Relaxed surfaces of MoC2Re3 (P-6m2)

Miller indices refer to the conventional cell with roughly a = 2.8 Å, c = 9.9 Å. A slab's termination, or an adsorbate's site, needn't be the most stable one. Unless it was free, the lattice is the bulk crystal's, which may come from another functional.

A (10-10) slab (10 C, 5 Mo and 15 Re atoms), relaxed in r2SCAN with the first 12 atoms held:
30
Lattice="2.851 0 0 0 9.9527 0 0 0 25.2793" pbc="T T F"
C 0 1.454 10.582
Re 0 4.976 10.582
C 0 8.498 10.582
Mo 0 0 12.228
Re 0 2.807 12.228
Re 0 7.146 12.228
C 1.426 1.454 13.051
Re 1.426 4.976 13.051
C 1.426 8.498 13.051
Mo 1.426 0 14.697
Re 1.426 2.807 14.697
Re 1.426 7.146 14.697
Mo 0 0 7.311
Re 0 2.86 7.418
Re 0 7.093 7.418
C 1.426 1.45 8.043
C 1.426 8.503 8.043
Re 1.426 4.976 8.176
Mo 1.426 0 9.724
Re 1.426 2.794 9.753
Re 1.426 7.159 9.753
C 0 1.426 15.507
Re 0 4.976 15.512
C 0 8.526 15.507
Mo 0 0 17.247
Re 0 2.774 17.152
Re 0 7.178 17.152
C 1.426 1.509 17.831
Re 1.426 4.976 17.761
C 1.426 8.444 17.831

A (0001) slab (4 C, 2 Mo and 6 Re atoms), relaxed in r2SCAN with the first 6 atoms held:
12
Lattice="2.851 0 0 -1.4255 2.4691 0 0 0 32.3157" pbc="T T F"
Mo 0 0 12.266
C 0 1.646 13.721
Re 0 0 15.073
Re 0 1.646 17.243
Re 0 0 19.412
C 0 1.646 20.765
Re 0 1.646 7.408
Re 0 0 9.45
C 0 1.646 10.854
Mo 0 0 22.212
C 0 1.646 23.706
Re 0 0 24.988

A (10-11) slab (10 C, 5 Mo and 15 Re atoms), relaxed in r2SCAN with the first 12 atoms held:
30
Lattice="2.851 0 0 1.4255 10.2544 0 0 0 25.9905" pbc="T T F"
C 2.851 7.456 10.811
Re 2.851 1.535 11.038
C 1.426 0.024 11.511
Re 2.851 5.747 12.083
Re 1.426 3.443 12.359
Mo 2.851 8.471 12.759
C 1.426 6.861 13.207
Re 1.426 0.941 13.434
C 1.426 9.684 13.908
Re 1.426 5.152 14.479
Re 2.851 2.848 14.756
Mo 1.426 7.876 15.155
Re 2.85 6.75 7.414
Re 1.426 4.6 7.736
Mo 2.851 9.626 7.998
C 1.425 8.049 8.281
Re 1.425 2.18 8.7
C 2.851 0.643 9.018
Re 1.425 6.323 9.686
Re 2.85 4.023 10.038
Mo 1.426 9.066 10.32
C 2.851 6.291 15.603
Re 2.851 0.373 15.798
C 2.851 9.112 16.286
Re 2.851 4.591 16.886
Re 1.426 2.23 17.036
Mo 2.851 7.262 17.624
C 1.426 5.691 17.824
Re 2.851 9.987 18.13
C 1.426 8.659 18.526

A (20-21) slab (18 C, 9 Mo and 27 Re atoms), relaxed in r2SCAN with the first 20 atoms held:
54
Lattice="2.851 0 0 1.4255 20.0579 0 0 0 25.7224" pbc="T T F"
Re 1.426 16.665 10.965
C 2.851 10.915 11.082
Mo 1.426 19.45 11.311
Re 2.851 14.41 11.515
Re 2.851 2.177 11.656
C 2.851 17.905 11.949
Re 2.851 6.484 12.191
C 1.426 0.734 12.307
Mo 2.851 9.269 12.536
Re 1.426 4.229 12.74
Re 2.851 12.054 12.882
C 1.426 7.724 13.174
Re 2.851 16.361 13.416
C 1.426 10.611 13.532
Mo 2.851 19.146 13.761
Re 1.426 14.106 13.965
Re 1.426 1.874 14.107
C 1.426 17.601 14.399
Re 1.426 6.18 14.641
C 2.851 0.43 14.757
Re 2.851 6.927 7.436
Mo 2.851 9.842 7.663
Re 1.426 4.828 8.017
Re 2.851 12.692 8.11
C 1.426 8.322 8.154
C 1.426 11.219 8.558
Re 2.851 16.89 8.635
Mo 2.851 19.742 8.899
Re 1.426 14.698 9.135
Re 1.426 2.534 9.259
C 1.426 18.204 9.445
Re 1.426 6.762 9.743
C 2.851 1.042 9.767
Mo 1.426 9.557 10.049
Re 2.851 4.526 10.37
Re 1.426 12.34 10.419
C 2.851 8.035 10.713
Mo 1.426 8.973 15.016
Re 2.851 3.935 15.186
Re 1.426 11.779 15.3
C 2.851 7.465 15.625
Re 1.426 16.095 15.883
C 2.851 10.332 15.977
Re 2.851 13.762 16.305
Mo 1.426 18.844 16.301
Re 2.851 1.551 16.549
C 2.851 17.267 16.691
C 1.426 0.203 17.065
Re 2.851 5.905 17.077
Re 1.426 3.663 17.426
Mo 2.851 8.638 17.527
Re 2.851 11.415 17.701
C 1.426 7.113 17.911
C 1.426 10.153 18.258

A (10-12) slab (10 C, 5 Mo and 15 Re atoms), relaxed in r2SCAN with the first 11 atoms held:
30
Lattice="2.851 0 0 0 11.1104 0 0 0 24.8108" pbc="T T F"
Re 0 6.401 10.466
Re 1.426 1.417 10.749
C 0 10.95 10.885
Mo 0 8.916 11.714
C 1.426 7.247 11.804
Re 0 2.995 12.451
Re 1.426 5.304 12.678
Re 0 0.319 12.961
C 1.426 9.853 13.097
Mo 1.426 7.818 13.925
C 0 6.15 14.016
Mo 0 11.001 7.323
C 1.426 9.462 7.459
Re 0 5.186 8.216
Re 1.426 7.503 8.289
C 1.426 0.968 8.589
Re 0 2.547 8.6
Mo 1.426 10.034 9.486
C 0 8.353 9.596
Re 1.426 4.067 10.287
Re 1.426 1.944 14.658
Re 0 4.232 14.873
Re 1.426 10.373 15.138
C 0 8.777 15.294
Mo 0 6.684 16.212
C 1.426 4.997 16.287
Re 0 0.844 16.734
Re 1.426 3.071 16.962
Re 0 9.254 17.277
C 1.426 7.862 17.355

A (20-23) slab (18 C, 9 Mo and 27 Re atoms), relaxed in r2SCAN with the first 23 atoms held:
54
Lattice="2.851 0 0 1.4255 21.2389 0 0 0 25.0791" pbc="T T F"
Mo 1.426 8.467 10.583
C 2.851 20.593 10.704
C 2.851 6.817 10.847
Re 1.426 13.705 10.776
Re 2.851 16.025 10.761
Re 1.426 11.097 11.562
Mo 2.851 18.656 11.74
Re 1.426 2.655 11.933
Re 2.851 4.975 11.918
C 2.851 9.543 11.861
C 1.426 17.005 12.004
Re 1.426 0.047 12.719
Mo 2.851 7.606 12.897
C 1.426 19.732 13.018
Re 2.851 12.844 13.09
Re 1.426 15.164 13.075
C 1.426 5.955 13.161
Re 2.851 10.236 13.876
Mo 1.426 17.794 14.054
Re 2.851 1.794 14.247
Re 1.426 4.114 14.232
C 1.426 8.682 14.175
C 2.851 16.144 14.318
Re 2.851 6.467 7.401
Re 1.426 4.305 7.495
Re 1.426 1.738 8.167
Mo 2.851 9.278 8.324
C 2.851 0.334 8.448
C 1.426 7.686 8.401
Re 2.851 14.556 8.618
Re 1.426 16.741 8.55
Re 2.851 11.997 9.288
Mo 1.426 19.563 9.369
C 1.426 10.435 9.466
Re 1.426 5.81 9.604
C 2.851 17.944 9.552
Re 2.851 3.485 9.712
Re 2.851 0.907 10.431
Re 1.426 20.457 15
Mo 1.426 6.752 15.197
Re 1.426 11.951 15.289
C 2.851 18.892 15.315
Re 2.851 14.319 15.408
C 2.851 5.124 15.459
Re 1.426 9.325 16.118
Re 1.426 0.94 16.437
Mo 2.851 16.898 16.439
C 2.851 7.81 16.506
C 1.426 15.317 16.464
Re 2.851 3.285 16.556
Re 2.851 19.554 17.245
Mo 2.851 5.867 17.462
C 1.426 18.189 17.493
C 1.426 4.379 17.593

A (10-13) slab (12 C, 6 Mo and 18 Re atoms), relaxed in r2SCAN with the first 12 atoms held:
36
Lattice="2.851 0 0 1.4255 12.4065 0 0 0 25.2407" pbc="T T F"
C 2.851 10.134 11.251
Re 2.851 2.027 11.373
Re 1.426 11.71 11.399
C 1.426 6.326 11.495
Mo 2.851 7.984 11.704
Re 1.426 4.259 12.009
C 1.426 8.66 13.232
Re 1.426 0.552 13.354
Re 2.851 10.236 13.379
C 2.851 4.852 13.476
Mo 1.426 6.51 13.684
Re 2.851 2.784 13.989
C 1.425 0.844 7.351
Re 2.851 2.236 7.496
Re 2.851 4.968 7.573
C 1.425 9.395 7.589
Mo 2.851 10.916 7.709
Re 1.425 7.189 8.063
C 1.425 11.598 9.26
Re 1.425 0.765 9.425
Re 1.426 3.468 9.457
C 2.851 7.815 9.491
Mo 1.425 9.481 9.686
Re 2.851 5.731 9.992
C 2.851 7.186 15.244
Re 1.426 11.515 15.343
Re 1.426 8.779 15.362
C 1.425 3.378 15.493
Mo 2.851 5.034 15.676
Re 1.426 1.33 15.965
C 1.426 5.675 17.225
Re 2.851 10.073 17.197
Re 2.851 7.261 17.266
C 2.852 1.859 17.494
Mo 1.426 3.529 17.602
Re 1.426 12.236 17.804
